Relaxed structures from a DFT study of a free-standing 3.1 nm thick (111) film of Cu (Fm-3m); 15 atomic layers, with 9 H atoms/nm² adsorbed in an ordered layer on the top face

They can include metastable forms, forms that only their symmetry keeps from distorting, and reference structures, such as a clean host or a free molecule. Many lattices were held, and may come from another functional.

A film (30 Cu and 1 H atoms), relaxed in PBEsol:
31
Lattice="3.7926 2.1896 0 -1.2642 2.1896 0 0 0 43.9" pbc="T T F"
Cu 0.021 1.478 7.572
Cu 2.547 1.478 7.573
Cu 1.285 0.748 9.61
Cu 2.551 2.938 9.61
Cu 0.017 0.015 11.665
Cu 1.282 2.206 11.664
Cu 0.013 1.473 13.726
Cu 2.54 1.472 13.726
Cu 1.275 0.742 15.789
Cu 2.539 2.932 15.787
Cu 0.002 0.01 17.848
Cu 1.267 2.2 17.849
Cu -0.009 1.467 19.911
Cu 2.519 1.468 19.913
Cu 1.244 0.74 21.975
Cu 2.509 2.93 21.972
Cu 1.229 2.209 24.035
Cu 3.756 2.208 24.034
Cu -0.059 1.493 26.093
Cu 2.47 1.494 26.097
Cu 1.181 0.776 28.154
Cu 2.444 2.965 28.158
Cu 1.16 2.249 30.224
Cu 3.692 2.25 30.215
Cu -0.123 1.524 32.28
Cu 2.418 1.533 32.28
Cu 1.138 0.806 34.298
Cu 2.399 2.993 34.378
Cu 1.113 2.256 36.369
Cu 3.642 2.258 36.466
H -0.143 1.533 37.334

A film (30 Cu and 1 H atoms), relaxed in PBEsol:
31
Lattice="3.7926 2.1896 0 -1.2642 2.1896 0 0 0 43.9" pbc="T T F"
Cu 0.013 1.474 7.569
Cu 2.54 1.473 7.569
Cu 1.278 0.745 9.607
Cu 2.543 2.935 9.606
Cu 0.01 0.014 11.66
Cu 1.275 2.204 11.66
Cu 0.007 1.472 13.72
Cu 2.535 1.472 13.721
Cu 1.271 0.744 15.781
Cu 2.536 2.934 15.782
Cu 0.003 0.013 17.843
Cu 1.266 2.202 17.842
Cu -0.004 1.469 19.905
Cu 2.524 1.469 19.903
Cu 1.255 0.737 21.964
Cu 2.519 2.927 21.964
Cu 1.249 2.194 24.027
Cu 3.778 2.195 24.026
Cu -0.022 1.461 26.087
Cu 2.506 1.462 26.087
Cu 1.226 0.729 28.147
Cu 2.489 2.918 28.148
Cu 1.2 2.192 30.213
Cu 3.731 2.194 30.206
Cu -0.097 1.468 32.271
Cu 2.443 1.473 32.269
Cu 1.156 0.745 34.301
Cu 2.414 2.93 34.352
Cu 1.14 2.199 36.437
Cu 3.677 2.201 36.38
H 1.143 0.743 37.323

A film (30 Cu and 1 H atoms), relaxed in PBEsol:
31
Lattice="3.7926 2.1896 0 -1.2642 2.1896 0 0 0 43.9" pbc="T T F"
Cu 0.013 1.473 7.572
Cu 2.539 1.473 7.57
Cu 1.277 0.744 9.609
Cu 2.54 2.933 9.606
Cu 0.007 0.015 11.658
Cu 1.273 2.204 11.659
Cu 0.007 1.473 13.718
Cu 2.535 1.473 13.717
Cu 1.273 0.745 15.776
Cu 2.537 2.935 15.777
Cu 0.004 0.013 17.834
Cu 1.267 2.202 17.832
Cu -0.004 1.47 19.895
Cu 2.525 1.469 19.89
Cu 1.256 0.738 21.95
Cu 2.518 2.927 21.95
Cu 1.252 2.197 24.008
Cu 3.78 2.196 24.007
Cu -0.017 1.466 26.066
Cu 2.512 1.466 26.066
Cu 1.239 0.737 28.123
Cu 2.502 2.927 28.127
Cu 1.226 2.204 30.189
Cu 3.757 2.206 30.182
Cu -0.049 1.483 32.246
Cu 2.49 1.487 32.245
Cu 1.219 0.762 34.275
Cu 2.479 2.947 34.327
Cu 1.211 2.219 36.41
Cu 3.747 2.223 36.354
H 1.216 0.763 37.297

A film (30 Cu and 1 H atoms), relaxed in PBEsol:
31
Lattice="3.7926 2.1896 0 -1.2642 2.1896 0 0 0 43.9" pbc="T T F"
Cu 0.01 1.468 7.575
Cu 2.54 1.47 7.575
Cu 1.275 0.743 9.611
Cu 2.539 2.932 9.612
Cu 0.005 0.012 11.663
Cu 1.27 2.202 11.663
Cu 0.003 1.473 13.719
Cu 2.531 1.473 13.721
Cu 1.271 0.745 15.776
Cu 2.537 2.936 15.777
Cu 0.005 0.014 17.831
Cu 1.269 2.203 17.831
Cu -0.005 1.47 19.885
Cu 2.524 1.47 19.886
Cu 1.253 0.738 21.939
Cu 2.517 2.928 21.94
Cu 1.25 2.196 23.995
Cu 3.779 2.197 23.995
Cu -0.012 1.466 26.053
Cu 2.515 1.465 26.05
Cu 1.248 0.732 28.113
Cu 2.513 2.922 28.107
Cu 1.253 2.194 30.166
Cu 3.778 2.193 30.175
Cu -0.001 1.472 32.23
Cu 2.513 1.465 32.229
Cu 2.527 2.933 34.248
Cu 1.259 0.741 34.324
Cu 3.776 2.196 36.318
Cu 1.249 2.196 36.414
H 2.523 1.471 37.281

A film (30 Cu and 1 H atoms), relaxed in PBEsol:
31
Lattice="3.7926 2.1896 0 -1.2642 2.1896 0 0 0 43.9" pbc="T T F"
Cu 0.009 1.468 7.575
Cu 2.539 1.469 7.573
Cu 1.276 0.74 9.61
Cu 2.54 2.929 9.611
Cu 0.009 0.008 11.662
Cu 1.273 2.198 11.663
Cu 0.006 1.466 13.722
Cu 2.535 1.466 13.722
Cu 1.274 0.738 15.781
Cu 2.538 2.928 15.78
Cu 0.007 0.007 17.838
Cu 1.271 2.196 17.839
Cu 0.002 1.464 19.898
Cu 2.531 1.464 19.897
Cu 1.263 0.732 21.954
Cu 2.527 2.921 21.955
Cu 1.258 2.189 24.014
Cu 3.787 2.189 24.015
Cu -0.011 1.456 26.074
Cu 2.516 1.456 26.072
Cu 1.243 0.72 28.135
Cu 2.508 2.911 28.131
Cu 1.238 2.178 30.188
Cu 3.765 2.177 30.199
Cu -0.033 1.444 32.255
Cu 2.482 1.436 32.25
Cu 1.204 0.698 34.348
Cu 2.471 2.89 34.267
Cu 3.703 2.141 36.335
Cu 1.178 2.143 36.439
H 2.45 1.417 37.304

A film (30 Cu and 1 H atoms), relaxed in r2SCAN:
31
Lattice="3.7926 2.1896 0 -1.2642 2.1896 0 0 0 43.9" pbc="T T F"
Cu -0.002 1.462 7.496
Cu 2.527 1.462 7.496
Cu 1.263 0.732 9.546
Cu 2.528 2.922 9.546
Cu -0.002 0.002 11.61
Cu 1.263 2.192 11.61
Cu -0.004 1.46 13.678
Cu 2.525 1.461 13.678
Cu 1.262 0.732 15.743
Cu 2.526 2.921 15.745
Cu 1.261 2.19 17.813
Cu 3.79 2.191 17.813
Cu -0.003 1.461 19.886
Cu 2.526 1.461 19.885
Cu 1.262 0.731 21.96
Cu 2.526 2.921 21.96
Cu 1.262 2.191 24.028
Cu 3.79 2.191 24.031
Cu -0.005 1.46 26.099
Cu 2.522 1.459 26.098
Cu 1.254 0.727 28.165
Cu 2.519 2.917 28.161
Cu 1.248 2.183 30.224
Cu 3.774 2.182 30.23
Cu -0.032 1.444 32.297
Cu 2.482 1.436 32.298
Cu 2.479 2.894 34.325
Cu 1.212 0.703 34.405
Cu 3.725 2.154 36.404
Cu 1.197 2.154 36.512
H 2.471 1.429 37.365
